Relaxed structures: Fd-3m Si(100) on Pm-3m BaSnO3(100)

5 cells of Si(100) on 4 of BaSnO3(100), with [031] along [010]; the film is strained by −4.0% and −4.0% in the plane and +3.5% along its normal. The learned potential PET-MAD placed the film on the substrate, for up to three pairs of terminations. DFT then relaxed up to 6 Å on each side of the interface, with the rest of the substrate held and the rest of the film rigid, and the same atoms of each slab alone.

The interface (Ba20H10O60Si85Sn20), relaxed in r2SCAN+rVV10:
195
Lattice="8.2465 0 0 0 8.2465 0 0 0 57.6" pbc="T T F"
O 2.059 2.06 6.526
O 6.182 2.06 6.526
O 2.059 6.183 6.526
O 6.182 6.183 6.526
Ba 0.001 4.122 6.65
Ba 4.125 4.122 6.65
Ba 0.001 8.245 6.65
Ba 4.125 8.245 6.65
O 0 2.06 8.586
Sn 2.061 2.059 8.565
O 4.123 2.06 8.586
Sn 6.184 2.059 8.565
O 2.062 4.122 8.586
O 6.185 4.122 8.586
O 0 6.183 8.586
Sn 2.061 6.183 8.565
O 4.123 6.183 8.586
Sn 6.184 6.183 8.565
O 2.062 8.245 8.586
O 6.185 8.245 8.586
O 2.061 2.062 10.635
O 6.184 2.062 10.635
O 2.061 6.185 10.635
O 6.184 6.185 10.635
Ba 4.121 4.12 10.664
Ba 8.244 4.12 10.664
Ba 4.121 8.244 10.664
Ba 8.244 8.244 10.664
O 2.062 0 12.699
O 6.185 0 12.699
O 0 2.062 12.699
Sn 2.062 2.062 12.699
O 4.123 2.062 12.699
Sn 6.185 2.062 12.699
O 2.062 4.123 12.699
O 6.185 4.123 12.699
O 0 6.185 12.699
Sn 2.062 6.185 12.699
O 4.123 6.185 12.699
Sn 6.185 6.185 12.699
Ba 0 0 14.76
Ba 4.123 0 14.76
O 2.062 2.062 14.76
O 6.185 2.062 14.76
Ba 0 4.123 14.76
Ba 4.123 4.123 14.76
O 2.062 6.185 14.76
O 6.185 6.185 14.76
O 2.062 0 16.822
O 6.185 0 16.822
O 0 2.062 16.822
Sn 2.062 2.062 16.822
O 4.123 2.062 16.822
Sn 6.185 2.062 16.822
O 2.062 4.123 16.822
O 6.185 4.123 16.822
O 0 6.185 16.822
Sn 2.062 6.185 16.822
O 4.123 6.185 16.822
Sn 6.185 6.185 16.822
Ba 0 0 18.884
Ba 4.123 0 18.884
O 2.062 2.062 18.884
O 6.185 2.062 18.884
Ba 0 4.123 18.884
Ba 4.123 4.123 18.884
O 2.062 6.185 18.884
O 6.185 6.185 18.884
O 0.007 6.188 20.803
O 6.196 0.016 20.904
O 4.117 2.071 20.859
Sn 6.186 2.067 20.933
O 6.191 4.119 20.919
Sn 6.203 6.191 20.94
O 2.06 0.01 20.969
O 0.018 2.062 21.049
Sn 2.074 2.051 20.974
O 2.058 4.102 20.996
Sn 2.043 6.187 20.961
O 4.115 6.177 20.991
Ba 4.239 0.048 22.915
Ba 4.197 4.097 22.906
O 6.029 2.062 22.99
Ba 8.161 4.183 22.957
O 1.761 6.186 23.043
O 6.411 6.22 22.97
Ba 8.137 8.208 22.992
O 2.351 1.986 23.197
O 4.093 6.223 24.342
O 0.052 2.156 24.592
O 6.136 4.154 24.727
O 6.133 0.032 24.841
Sn 6.353 2.101 25.082
Sn 2.254 6.18 25.093
Sn 1.887 1.907 25.192
Sn 5.938 6.196 25.189
O 3.723 1.29 25.743
O 2.179 3.829 25.788
O 7.847 6.455 25.905
O 1.296 0.188 26.148
Si 0.279 7.45 27.019
Si 4.083 1.132 27.391
Si 2.587 4.354 27.373
Si 4.726 5.527 27.414
Si 6.176 2.171 27.599
Si 1.15 5.827 28.513
Si 7.583 0.674 28.603
Si 2.772 2.479 28.733
Si 4.303 7.418 28.654
Si 5.951 4.134 28.761
Si 0.998 1.62 29.97
Si 7.746 4.953 29.961
Si 2.652 6.646 30.076
Si 5.995 8.129 30.083
Si 4.36 3.293 30.211
Si 0.22 3.277 31.414
Si 1.829 0.031 31.461
Si 5.193 1.571 31.48
Si 3.486 4.985 31.487
Si 6.851 6.507 31.461
Si 3.515 0.8 32.86
Si 6.814 2.45 32.86
Si 1.866 4.099 32.86
Si 5.165 5.748 32.86
Si 0.217 7.398 32.86
Si 7.639 0.8 34.264
Si 2.691 2.45 34.264
Si 5.989 4.099 34.264
Si 1.041 5.748 34.264
Si 4.34 7.398 34.264
Si 1.041 1.625 35.669
Si 4.34 3.274 35.669
Si 7.639 4.924 35.669
Si 2.691 6.573 35.669
Si 5.989 8.222 35.669
Si 5.165 1.625 37.074
Si 0.217 3.274 37.074
Si 3.515 4.924 37.074
Si 6.814 6.573 37.074
Si 1.866 8.222 37.074
Si 3.515 0.8 38.479
Si 6.814 2.45 38.479
Si 1.866 4.099 38.479
Si 5.165 5.748 38.479
Si 0.217 7.398 38.479
Si 7.639 0.8 39.884
Si 2.691 2.45 39.884
Si 5.989 4.099 39.884
Si 1.041 5.748 39.884
Si 4.34 7.398 39.884
Si 1.041 1.625 41.289
Si 4.34 3.274 41.289
Si 7.639 4.924 41.289
Si 2.691 6.573 41.289
Si 5.989 8.222 41.289
Si 5.165 1.625 42.694
Si 0.217 3.274 42.694
Si 3.515 4.924 42.694
Si 6.814 6.573 42.694
Si 1.866 8.222 42.694
Si 3.515 0.8 44.099
Si 6.814 2.45 44.099
Si 1.866 4.099 44.099
Si 5.165 5.748 44.099
Si 0.217 7.398 44.099
Si 7.643 0.802 45.499
Si 2.695 2.451 45.499
Si 5.994 4.101 45.499
Si 1.046 5.75 45.499
Si 4.344 7.399 45.499
Si 1.059 1.601 46.898
Si 4.357 3.251 46.898
Si 7.656 4.9 46.898
Si 2.708 6.549 46.898
Si 6.007 8.198 46.898
Si 5.183 1.599 48.296
Si 0.235 3.248 48.296
Si 3.534 4.897 48.296
Si 6.832 6.547 48.296
Si 1.884 8.196 48.296
Si 3.384 1.075 49.635
Si 6.683 2.724 49.635
Si 1.735 4.373 49.635
Si 5.034 6.023 49.635
Si 0.086 7.672 49.635
H 7.669 0.744 49.808
H 2.721 2.393 49.808
H 6.02 4.042 49.808
H 1.072 5.691 49.808
H 4.37 7.341 49.808
H 3.612 0.634 51.033
H 6.911 2.283 51.033
H 1.963 3.932 51.033
H 5.261 5.582 51.033
H 0.313 7.231 51.033

The strained slab of Fd-3m Si(100) alone (H10Si85), relaxed in r2SCAN+rVV10:
95
Lattice="8.2465 0 0 0 8.2465 0 0 0 38.4" pbc="T T F"
Si 6.424 2.288 7.313
Si 2.522 4.468 7.26
Si 5.468 5.88 7.482
Si 7.534 6.899 7.995
Si 4.448 1.314 8.068
Si 7.523 0.834 8.8
Si 2.71 2.664 8.772
Si 1.07 5.597 8.752
Si 6.032 4.057 8.851
Si 4.441 7.407 8.904
Si 1.069 1.624 10.118
Si 2.66 6.623 10.172
Si 4.363 3.377 10.3
Si 7.71 4.807 10.267
Si 6.034 8.226 10.396
Si 1.871 0.013 11.611
Si 5.166 1.68 11.685
Si 0.281 3.193 11.667
Si 3.487 5.008 11.655
Si 6.874 6.498 11.666
Si 3.536 0.806 13.056
Si 6.835 2.455 13.056
Si 1.887 4.104 13.056
Si 5.186 5.754 13.056
Si 0.238 7.403 13.056
Si 7.66 0.806 14.461
Si 2.712 2.455 14.461
Si 6.01 4.104 14.461
Si 1.062 5.754 14.461
Si 4.361 7.403 14.461
Si 1.062 1.631 15.866
Si 4.361 3.28 15.866
Si 7.66 4.929 15.866
Si 2.712 6.578 15.866
Si 6.01 8.228 15.866
Si 5.186 1.631 17.271
Si 0.238 3.28 17.271
Si 3.536 4.929 17.271
Si 6.835 6.578 17.271
Si 1.887 8.228 17.271
Si 3.536 0.806 18.676
Si 6.835 2.455 18.676
Si 1.887 4.104 18.676
Si 5.186 5.754 18.676
Si 0.238 7.403 18.676
Si 7.66 0.806 20.081
Si 2.712 2.455 20.081
Si 6.01 4.104 20.081
Si 1.062 5.754 20.081
Si 4.361 7.403 20.081
Si 1.062 1.631 21.486
Si 4.361 3.28 21.486
Si 7.66 4.929 21.486
Si 2.712 6.578 21.486
Si 6.01 8.228 21.486
Si 5.186 1.631 22.891
Si 0.238 3.28 22.891
Si 3.536 4.929 22.891
Si 6.835 6.578 22.891
Si 1.887 8.228 22.891
Si 3.536 0.806 24.296
Si 6.835 2.455 24.296
Si 1.887 4.104 24.296
Si 5.186 5.754 24.296
Si 0.238 7.403 24.296
Si 7.664 0.808 25.696
Si 2.716 2.457 25.696
Si 6.015 4.106 25.696
Si 1.067 5.755 25.696
Si 4.365 7.405 25.696
Si 1.08 1.607 27.095
Si 4.379 3.256 27.095
Si 7.677 4.905 27.095
Si 2.729 6.555 27.095
Si 6.028 8.204 27.095
Si 5.204 1.604 28.493
Si 0.256 3.253 28.493
Si 3.555 4.903 28.493
Si 6.853 6.552 28.493
Si 1.905 8.201 28.493
Si 3.405 1.08 29.832
Si 6.704 2.729 29.832
Si 1.756 4.379 29.832
Si 5.055 6.028 29.832
Si 0.107 7.677 29.832
H 7.69 0.749 30.005
H 2.742 2.398 30.005
H 6.041 4.048 30.005
H 1.093 5.697 30.005
H 4.391 7.346 30.005
H 3.633 0.639 31.23
H 6.932 2.288 31.23
H 1.984 3.938 31.23
H 5.282 5.587 31.23
H 0.335 7.236 31.23

The interface (Ba20H10O60Si85Sn20), relaxed in r2SCAN+rVV10:
195
Lattice="8.2465 0 0 0 8.2465 0 0 0 60.48" pbc="T T F"
Sn 2.06 2.06 7.726
O 4.122 2.059 7.707
Sn 6.183 2.06 7.726
O 8.245 2.059 7.707
O 2.064 4.122 7.707
O 6.187 4.122 7.707
Sn 2.06 6.184 7.726
O 4.122 6.182 7.707
Sn 6.183 6.184 7.726
O 8.245 6.182 7.707
O 2.064 8.245 7.707
O 6.187 8.245 7.707
Ba 4.122 4.12 9.698
Ba 8.245 4.12 9.698
Ba 4.122 8.243 9.698
Ba 8.245 8.243 9.698
O 2.062 2.061 9.752
O 6.185 2.061 9.752
O 2.062 6.184 9.752
O 6.185 6.184 9.752
O 0.001 2.061 11.808
Sn 2.062 2.06 11.814
O 4.124 2.061 11.808
Sn 6.186 2.06 11.814
O 2.064 4.122 11.809
O 6.187 4.122 11.809
O 0.001 6.184 11.808
Sn 2.062 6.183 11.814
O 4.124 6.184 11.808
Sn 6.186 6.183 11.814
O 2.064 8.245 11.809
O 6.187 8.245 11.809
Ba 0 0 13.869
Ba 4.123 0 13.869
O 2.062 2.062 13.869
O 6.185 2.062 13.869
Ba 0 4.123 13.869
Ba 4.123 4.123 13.869
O 2.062 6.185 13.869
O 6.185 6.185 13.869
O 2.062 0 15.93
O 6.185 0 15.93
O 0 2.062 15.93
Sn 2.062 2.062 15.93
O 4.123 2.062 15.93
Sn 6.185 2.062 15.93
O 2.062 4.123 15.93
O 6.185 4.123 15.93
O 0 6.185 15.93
Sn 2.062 6.185 15.93
O 4.123 6.185 15.93
Sn 6.185 6.185 15.93
Ba 0 0 17.992
Ba 4.123 0 17.992
O 2.062 2.062 17.992
O 6.185 2.062 17.992
Ba 0 4.123 17.992
Ba 4.123 4.123 17.992
O 2.062 6.185 17.992
O 6.185 6.185 17.992
O 2.062 0 20.053
O 6.185 0 20.053
O 0 2.062 20.053
Sn 2.062 2.062 20.053
O 4.123 2.062 20.053
Sn 6.185 2.062 20.053
O 2.062 4.123 20.053
O 6.185 4.123 20.053
O 0 6.185 20.053
Sn 2.062 6.185 20.053
O 4.123 6.185 20.053
Sn 6.185 6.185 20.053
Ba 4.083 0.002 22.096
O 2.04 2.064 22.13
O 6.213 2.068 22.129
Ba 0.044 4.127 22.093
Ba 4.083 4.126 22.102
O 2.083 6.188 22.129
O 6.163 6.18 22.129
Ba 0.04 8.243 22.108
O 2.062 0.002 24.123
O 2.068 4.13 24.124
O 4.163 2.046 24.196
Sn 2.057 2.055 24.211
Sn 6.188 2.055 24.15
Sn 2.067 6.199 24.219
Sn 6.191 6.192 24.151
O 8.216 6.2 24.187
O 8.208 2.071 24.311
O 4.164 6.172 24.287
O 6.213 0 24.491
O 6.18 4.123 24.521
O 2.109 2.068 26.202
Ba 0.155 4.272 26.245
O 2.003 6.206 26.226
Ba 3.965 3.97 26.299
Ba 4.025 8.19 26.317
Ba 0.163 0.065 26.442
O 5.529 1.889 27.252
O 6.681 6.329 27.279
Si 5.894 1.94 28.857
Si 6.299 6.206 28.878
Si 8.078 2.869 29.075
Si 2.535 0.29 29.235
Si 4.152 5.234 29.333
Si 6.014 8.184 30.152
Si 4.439 3.164 30.28
Si 7.582 4.789 30.276
Si 2.588 6.549 30.321
Si 1.023 1.492 30.459
Si 4.363 7.394 31.645
Si 7.606 0.606 31.75
Si 2.738 2.411 31.707
Si 0.988 5.623 31.695
Si 5.998 4.021 31.786
Si 3.512 0.739 33.114
Si 6.824 2.325 33.125
Si 1.868 4.022 33.122
Si 5.141 5.706 33.108
Si 0.222 7.258 33.147
Si 5.162 1.537 34.522
Si 0.214 3.186 34.522
Si 3.513 4.835 34.522
Si 6.812 6.485 34.522
Si 1.864 8.134 34.522
Si 1.039 1.537 35.927
Si 4.338 3.186 35.927
Si 7.636 4.835 35.927
Si 2.688 6.485 35.927
Si 5.987 8.134 35.927
Si 7.636 0.712 37.332
Si 2.688 2.361 37.332
Si 5.987 4.011 37.332
Si 1.039 5.66 37.332
Si 4.338 7.309 37.332
Si 3.513 0.712 38.737
Si 6.812 2.361 38.737
Si 1.864 4.011 38.737
Si 5.162 5.66 38.737
Si 0.214 7.309 38.737
Si 5.162 1.537 40.142
Si 0.214 3.186 40.142
Si 3.513 4.835 40.142
Si 6.812 6.485 40.142
Si 1.864 8.134 40.142
Si 1.039 1.537 41.547
Si 4.338 3.186 41.547
Si 7.636 4.835 41.547
Si 2.688 6.485 41.547
Si 5.987 8.134 41.547
Si 7.636 0.712 42.952
Si 2.688 2.361 42.952
Si 5.987 4.011 42.952
Si 1.039 5.66 42.952
Si 4.338 7.309 42.952
Si 3.513 0.712 44.357
Si 6.812 2.361 44.357
Si 1.864 4.011 44.357
Si 5.162 5.66 44.357
Si 0.214 7.309 44.357
Si 5.162 1.537 45.762
Si 0.214 3.186 45.762
Si 3.513 4.835 45.762
Si 6.812 6.485 45.762
Si 1.864 8.134 45.762
Si 1.043 1.539 47.161
Si 4.342 3.188 47.161
Si 7.641 4.837 47.161
Si 2.693 6.486 47.161
Si 5.991 8.136 47.161
Si 7.654 0.688 48.561
Si 2.706 2.338 48.561
Si 6.005 3.987 48.561
Si 1.057 5.636 48.561
Si 4.355 7.286 48.561
Si 3.531 0.686 49.959
Si 6.83 2.335 49.959
Si 1.882 3.984 49.959
Si 5.181 5.633 49.959
Si 0.233 7.283 49.959
Si 1.733 0.162 51.297
Si 5.031 1.811 51.297
Si 0.083 3.46 51.297
Si 3.382 5.11 51.297
Si 6.681 6.759 51.297
H 1.069 1.48 51.471
H 4.368 3.129 51.471
H 7.667 4.778 51.471
H 2.719 6.428 51.471
H 6.017 8.077 51.471
H 5.259 1.37 52.696
H 0.311 3.019 52.696
H 3.61 4.668 52.696
H 6.908 6.318 52.696
H 1.96 7.967 52.696
